Relaxed structures: Pnma BeAl2O4(100) on Pnma AlO2H(100)

1 cell of BeAl2O4(100) on 2 of AlO2H(100), with [001] along [001]; the film is strained by +3.8% and −1.2% in the plane and −0.6% along its normal. The learned potential PET-MAD placed the film on the substrate, for up to three pairs of terminations. DFT then relaxed up to 6 Å on each side of the interface, with the rest of the substrate held and the rest of the film rigid, and the same atoms of each slab alone.

The interface (32 Al, 8 Be, 16 H and 64 O atoms), relaxed in r2SCAN+rVV10:
120
Lattice="0 4.3595 0 -5.6681 0 0 0 0 50.4" pbc="T T F"
O -4.958 0.562 6.801
O -2.124 0.562 6.801
H -4.958 1.529 6.768
H -2.124 1.529 6.768
Al -3.542 4.172 7.806
Al -0.708 4.172 7.806
O -4.959 3.039 8.215
O -2.125 3.039 8.215
O -3.542 0.897 9.248
O -0.708 0.897 9.248
Al -4.959 1.977 9.717
Al -2.125 1.977 9.717
H -3.544 3.987 10.252
H -0.71 3.987 10.252
O -3.542 3.042 10.572
O -0.708 3.042 10.572
O -4.96 1.313 11.591
O -2.126 1.313 11.591
H -4.96 0.367 11.932
H -2.126 0.367 11.932
Al -3.542 2.384 12.427
Al -0.709 2.384 12.427
O -4.96 3.457 12.941
O -2.126 3.457 12.941
O -3.542 1.278 13.918
O -0.709 1.278 13.918
Al -4.96 0.204 14.432
Al -2.126 0.204 14.432
H -3.542 2.547 14.927
H -0.709 2.547 14.927
O -3.542 3.492 15.268
O -0.709 3.492 15.268
O -4.96 0.867 16.279
O -2.126 0.867 16.279
H -4.96 1.812 16.621
H -2.126 1.812 16.621
Al -3.542 4.155 17.116
Al -0.709 4.155 17.116
O -4.96 3.082 17.63
O -2.126 3.082 17.63
O -3.542 0.902 18.607
O -0.709 0.902 18.607
Al -4.96 1.976 19.121
Al -2.126 1.976 19.121
H -3.542 3.992 19.616
H -0.709 3.992 19.616
O -3.542 3.047 19.957
O -0.709 3.047 19.957
O -4.943 1.309 20.968
O -2.139 1.309 20.968
H -4.953 0.362 21.274
H -2.129 0.362 21.274
Al -3.542 2.359 21.834
Al -0.708 2.384 21.828
O -4.939 3.438 22.316
O -2.144 3.438 22.316
O -0.708 1.25 23.224
O -3.541 1.288 23.392
Al -5.011 0.191 23.742
Al -2.072 0.191 23.742
H -3.542 2.72 24.686
O -0.707 3.725 24.666
O -3.542 3.701 24.784
H -0.707 3.181 25.485
Al -3.543 0.149 26.452
O -5.003 1.035 26.573
O -2.082 1.035 26.573
Be -0.709 0.335 27.152
O -0.709 3.159 27.344
O -3.543 3.206 27.558
Al -5.015 2.18 28.113
Al -2.07 2.18 28.112
O -0.709 1.051 28.733
O -3.543 1.2 28.953
Be -3.543 4.016 29.096
O -4.858 3.265 29.672
O -2.227 3.265 29.671
Al -0.71 4.287 30.227
Al -3.54 2.086 30.676
O -5.06 1.083 31.271
O -2.026 1.079 31.269
Be -0.7 1.834 31.921
O -0.706 3.388 31.942
O -3.537 3.192 32.152
Al -4.957 4.313 32.786
Al -2.124 4.313 32.786
O -0.711 1.074 33.419
O -3.544 0.879 33.63
Be -3.551 2.433 33.649
O -4.859 3.182 34.301
O -2.226 3.188 34.302
Al -0.708 2.17 34.9
Al -3.542 4.351 35.333
O -5.058 1.006 35.931
O -2.024 1.003 35.931
Be -0.717 0.253 36.584
O -0.711 3.059 36.602
O -3.547 3.254 36.813
Al -4.959 2.132 37.447
Al -2.125 2.134 37.446
O -0.705 1.012 38.081
O -3.539 1.208 38.291
Be -3.535 4.014 38.311
O -4.859 3.257 38.964
O -2.227 3.263 38.963
Al -0.706 4.268 39.555
Al -3.543 2.109 40.008
O -5.078 1.077 40.547
O -2.003 1.08 40.547
Be -0.707 1.832 41.097
O -0.708 3.365 41.326
O -3.542 3.248 41.457
Al -4.877 0.018 42.119
Al -2.207 0.019 42.118
O -0.707 1.006 42.73
O -3.542 1.002 42.816
Be -3.543 2.495 43.111
Al -0.709 2.481 43.583
O -4.874 3.222 43.643
O -2.212 3.222 43.642

The strained slab of Pnma BeAl2O4(100) alone (16 Al, 8 Be and 32 O atoms), relaxed in r2SCAN+rVV10:
56
Lattice="0 4.3595 0 -5.6681 0 0 0 0 30.24" pbc="T T F"
O -5.044 1.023 6.594
O -2.041 1.023 6.593
Al -3.542 0.288 6.663
Be -0.708 0.296 7.115
O -0.708 3.165 7.418
O -3.542 3.17 7.509
Al -5.044 2.181 8.112
Al -2.04 2.181 8.111
O -0.708 1.053 8.778
O -3.542 1.163 8.903
Be -3.542 3.989 9.134
O -4.84 3.24 9.687
O -2.245 3.239 9.686
Al -0.71 4.272 10.224
Al -3.54 2.069 10.681
O -5.061 1.064 11.275
O -2.026 1.06 11.273
Be -0.701 1.815 11.925
O -0.706 3.369 11.946
O -3.538 3.173 12.156
Al -4.958 4.294 12.79
Al -2.124 4.295 12.79
O -0.711 1.055 13.422
O -3.545 0.861 13.634
Be -3.552 2.414 13.653
O -4.86 3.163 14.305
O -2.226 3.169 14.306
Al -0.708 2.151 14.904
Al -3.543 4.332 15.337
O -5.059 0.987 15.935
O -2.024 0.984 15.935
Be -0.717 0.234 16.587
O -0.712 3.04 16.605
O -3.548 3.235 16.817
Al -4.96 2.114 17.451
Al -2.125 2.115 17.45
O -0.706 0.993 18.085
O -3.54 1.189 18.295
Be -3.536 3.995 18.315
O -4.86 3.238 18.968
O -2.227 3.244 18.966
Al -0.706 4.249 19.559
Al -3.544 2.09 20.012
O -5.078 1.059 20.551
O -2.003 1.061 20.551
Be -0.707 1.813 21.101
O -0.709 3.346 21.33
O -3.543 3.229 21.461
Al -2.207 0 22.122
Al -4.877 4.359 22.123
O -0.708 0.988 22.734
O -3.543 0.983 22.82
Be -3.544 2.476 23.115
Al -0.709 2.462 23.587
O -4.874 3.203 23.647
O -2.213 3.203 23.646
